Relaxed structures: amorphous La58Si42 oxide

A learned potential made each cell by melting and quenching, and DFT then relaxed it at 0 K.

A cell of the glass, with its volume free (La22O65Si16), relaxed in r2SCAN+rVV10:
103
Lattice="11.5051 0 0 0 11.5051 0 0 0 11.5051" pbc="T T T"
O 8.285 5.372 0.034
O 4.541 10.269 0.013
O 3.901 4.973 0.291
La 0.446 8.458 0.348
O 4.085 7.655 0.644
O 1.744 6.381 0.818
O 6.535 3.634 1.137
La 8.178 7.967 1.144
Si 3.358 6.282 1.184
O 1.439 10.735 1.218
O 3.506 1.225 1.267
Si 7.616 4.795 1.437
Si 8.974 11.408 1.386
O 10.068 1.144 1.53
O 9.628 9.967 1.789
O 1.687 3.79 1.879
O 6.816 6.136 1.855
O 10.356 7.265 1.962
La 4.055 3.182 2.11
La 0.876 1.544 2.229
O 6.442 9.219 2.246
La 5.285 11.267 2.178
O 7.755 0.362 2.333
La 11.131 5.138 2.452
O 8.687 4.401 2.562
O 3.759 5.999 2.74
O 1.333 8.605 2.717
Si 1.804 10.171 2.704
O 5.635 1.859 3.315
O 3.329 10.244 3.26
La 8.744 2.167 3.575
O 11.037 3.111 3.576
Si 6.633 8.894 3.827
La 10.578 8.857 3.779
O 0.835 10.921 3.812
O 8.019 8.003 3.907
O 2.522 1.827 3.962
La 6.049 5.678 3.962
O 1.028 5.978 4.321
O 5.473 7.847 4.351
La 3.104 7.979 4.514
O 4.62 3.779 4.735
O 6.474 10.208 4.748
La 1.845 3.744 4.822
Si 5.465 2.331 4.866
O 10.273 6.747 5.345
O 6.979 2.759 5.365
O 9.282 1.024 5.483
O 9.369 9.759 5.502
La 2.322 0.217 5.706
Si 0.342 6.632 5.662
O 4.799 1.167 5.772
O 0.979 8.102 5.886
O 6.881 5.793 6.049
O 3.502 9.772 6.215
O 0.811 2.215 6.322
La 8.293 7.577 6.348
Si 9.515 11.148 6.281
O 3.542 6.812 6.466
La 5.508 10.605 6.849
O 2.827 4.002 6.922
O 0.736 5.659 6.939
O 11.037 11.149 6.927
La 4.899 5.176 7.14
La 7.903 2.164 7.475
O 8.4 11.224 7.477
Si 0.225 2.344 7.793
Si 1.792 4.789 7.857
O 6.616 8.604 7.987
O 10.154 2.346 8.105
La 2.28 8.076 8.134
O 5.598 3.074 8.24
O 9.608 8.226 8.197
O 1.558 10.239 8.271
O 3.834 0.681 8.365
Si 0.22 11.059 8.399
O 0.837 3.666 8.607
O 6.402 0.715 8.743
O 0.779 1.1 8.726
Si 5.037 1.626 8.889
O 2.582 5.565 9.016
O 5.977 6.183 9.123
O 9.607 5.852 9.326
Si 6.073 7.793 9.312
Si 10.249 7.379 9.411
O 0.348 7.345 9.535
La 8.387 9.991 9.491
O 4.53 8.346 9.574
O 10.71 10.821 9.629
O 8.349 3.472 9.815
O 4.577 2.174 10.378
Si 9.27 4.681 10.395
La 5.862 4.199 10.462
La 10.318 1.626 10.594
O 6.976 8.288 10.552
O 2.388 9.091 10.624
La 2.759 0.328 10.721
O 9.756 8.167 10.771
La 1.583 4.272 11.013
Si 3.928 8.855 11.056
O 10.596 4.158 11.192
O 0.973 1.943 11.3
O 8.58 11.449 11.305

A cell of the glass, with its volume free (La22O65Si16), relaxed in r2SCAN+rVV10:
103
Lattice="11.5733 0 0 0 11.5733 0 0 0 11.5733" pbc="T T T"
O 5.949 7.529 0.009
O 3.823 4.17 0.159
Si 1.944 8.879 0.216
Si 11.025 10.823 0.169
O 8.558 6.484 0.739
Si 7.415 7.637 0.708
Si 2.577 5.065 0.752
O 0.865 7.857 0.827
O 11.173 0.639 0.939
O 10.389 9.74 1.225
O 8.666 3.072 1.306
O 3.045 9.366 1.293
La 5.355 9.729 1.277
La 6.34 2.91 1.392
O 1.488 4.007 1.4
La 2.115 0.522 1.508
O 5.914 5.018 1.642
O 2.946 6.179 1.878
O 4.652 0.645 1.991
O 6.971 8.184 2.191
La 10.032 1.9 2.74
Si 10.864 9.891 2.796
O 0.885 10.231 2.882
Si 1.418 3.595 2.992
O 0.996 2.022 3.051
La 1.493 7.741 3.251
O 10.728 8.408 3.431
O 0.071 4.39 3.545
O 10.014 11.033 3.525
Si 4.596 0.14 3.581
O 7.812 1.46 3.645
La 4.889 5.613 3.564
O 5.301 10.271 3.585
O 2.862 3.868 3.663
La 8.412 7.847 3.91
O 3.038 0.361 4.024
O 6.323 3.651 4.09
O 9.437 5.785 4.055
O 5.35 1.24 4.59
Si 6.72 2.167 4.604
Si 10.84 5.28 4.687
O 6.588 6.717 4.964
O 3.338 7.454 5.017
O 10.621 1.493 5.25
O 0.309 6.449 5.172
La 0.775 11.391 5.162
O 7.924 9.444 5.521
La 3.195 2.372 5.591
O 1.401 9.001 5.618
La 8.82 0.02 5.688
La 7.882 4.879 5.919
O 10.269 4.441 5.953
O 4.259 4.824 5.974
Si 2.947 8.728 5.987
O 3.932 9.956 6.016
O 7.297 2.24 6.118
O 1.521 3.757 6.129
La 5.964 8.8 6.31
O 10.721 10.401 6.49
La 2.103 5.748 6.817
O 1.555 1.093 7.042
O 8.794 6.762 7.044
La 10.983 8.301 7.072
La 11.285 2.776 7.151
Si 4.801 4.456 7.449
O 4.405 2.867 7.65
O 3.13 8.07 7.592
O 6.372 4.583 7.756
O 8.82 0.473 8.016
O 6.024 11.054 8.163
O 6.897 8.174 8.385
La 6.599 2.102 8.526
Si 8.222 7.224 8.501
O 1.097 9.386 8.542
O 3.939 5.237 8.594
O 0.732 6.645 8.648
O 8.951 3.006 8.71
O 1.083 4.085 8.92
Si 2.602 8.949 8.889
O 9.436 8.262 9.002
O 3.477 10.35 9.005
La 1.041 0.056 9.14
Si 9.333 1.463 9.214
O 10.931 1.565 9.35
Si 4.906 11.129 9.36
O 4.631 1.123 9.64
O 7.979 6.085 9.624
La 7.932 10.243 9.626
Si 0.74 5.445 9.757
La 3.068 2.956 9.855
O 10.375 10.553 10.32
O 8.288 1.091 10.394
O 2.668 8.341 10.404
La 5.568 5.628 10.469
O 6.563 3.566 10.634
O 10.905 5.477 10.563
O 5.633 10.466 10.655
O 2.097 1.249 10.898
La 8.925 4.202 10.883
O 1.923 5.583 10.904
La 10.273 7.718 11.18
O 8.145 8.9 11.531
O 1.065 10.284 11.466

A cell of the glass, with its volume free (La22O65Si16), relaxed in r2SCAN+rVV10:
103
Lattice="11.459 0 0 0 11.459 0 0 0 11.459" pbc="T T T"
La 0.512 1.562 0.307
Si 5.133 6.986 0.289
La 1.822 5.57 0.481
Si 8.659 2.177 0.553
Si 9.742 7.327 0.684
La 6.69 4.321 0.776
O 9.73 1.038 0.881
O 4.434 3.209 0.853
O 5.801 8.329 0.955
O 11.199 6.717 1.084
Si 6.579 0.161 1.17
O 8.574 6.316 1.157
O 2.543 0.779 1.257
O 7.209 1.697 1.339
O 9.621 8.791 1.389
O 8.862 3.488 1.484
O 2.467 9.689 1.466
O 5.075 0.039 1.718
O 4.901 6.007 1.667
O 7.616 10.653 1.923
Si 2.207 11.07 2.34
La 10.129 4.985 2.716
La 0.232 8.671 2.74
O 0.998 4.395 2.785
O 2.192 7.082 2.785
La 4.367 8.821 2.778
O 0.673 11.065 2.868
La 4.357 2.009 2.994
O 5.94 4.074 3.045
Si 5.262 5.515 3.22
La 9.077 0.889 3.327
O 10.919 2.364 3.419
La 8.095 8.676 3.394
O 2.1 2.03 3.483
O 3.243 10.968 3.612
Si 0.899 3.065 3.699
O 10.11 7.193 3.67
O 6.119 6.711 3.845
O 3.82 5.329 3.999
Si 2.606 6.408 4.183
O 5.928 9.365 4.297
O 9.433 10.479 4.371
O 6.155 1.299 4.485
O 9.904 4.662 5.084
O 1.438 5.789 5.125
O 3.215 7.696 5.065
O 0.708 8.668 5.093
O 8.163 2.743 5.162
La 1.511 0.484 5.432
O 1.019 3.257 5.362
La 4.972 10.885 5.715
O 3.577 1.336 5.755
Si 6.954 1.819 5.799
O 8.444 8.209 5.77
La 10.538 6.857 5.911
Si 2.084 8.584 5.978
Si 8.797 4.004 6.071
La 6.355 7.228 6.211
O 2.683 10.062 6.179
Si 1.372 4.574 6.269
O 7.763 5.23 6.397
O 7.54 0.446 6.504
La 9.188 10.124 6.874
O 6.152 2.537 7.029
O 2.728 4.427 7.106
O 0.172 5.021 7.23
O 5.044 8.91 7.19
O 1.745 7.739 7.311
O 9.089 3.317 7.522
O 1.589 1.342 7.769
La 3.741 2.385 7.751
O 5.306 5.837 7.756
O 11.369 10.814 7.768
O 10.255 7.967 8.061
O 4.849 11.302 8.308
Si 4.608 9.664 8.541
Si 0.583 0.498 8.744
La 7.025 4.805 8.664
O 7.703 7.589 8.73
La 3.323 6.381 8.765
La 7.173 1.078 8.959
O 8.289 10.607 8.978
La 10.868 3.885 9.132
Si 9.222 7.189 9.056
O 3.091 9.364 9.079
O 9.303 5.595 9.202
La 0.796 8.761 9.284
O 11.037 1.554 9.471
O 5.439 9.228 9.844
O 5.622 3.192 9.947
O 1.24 6.635 9.967
O 1.253 11.192 10.065
O 3.453 1.749 10.21
O 3.244 4.375 10.178
O 8.332 2.663 10.517
O 9.683 7.798 10.541
Si 4.151 3.133 10.715
La 7.501 9.236 10.693
O 6.137 6.113 10.822
La 3.705 11 10.96
O 6.469 11.43 11.016
O 3.655 7.135 11.166
O 0.4 3.729 11.294
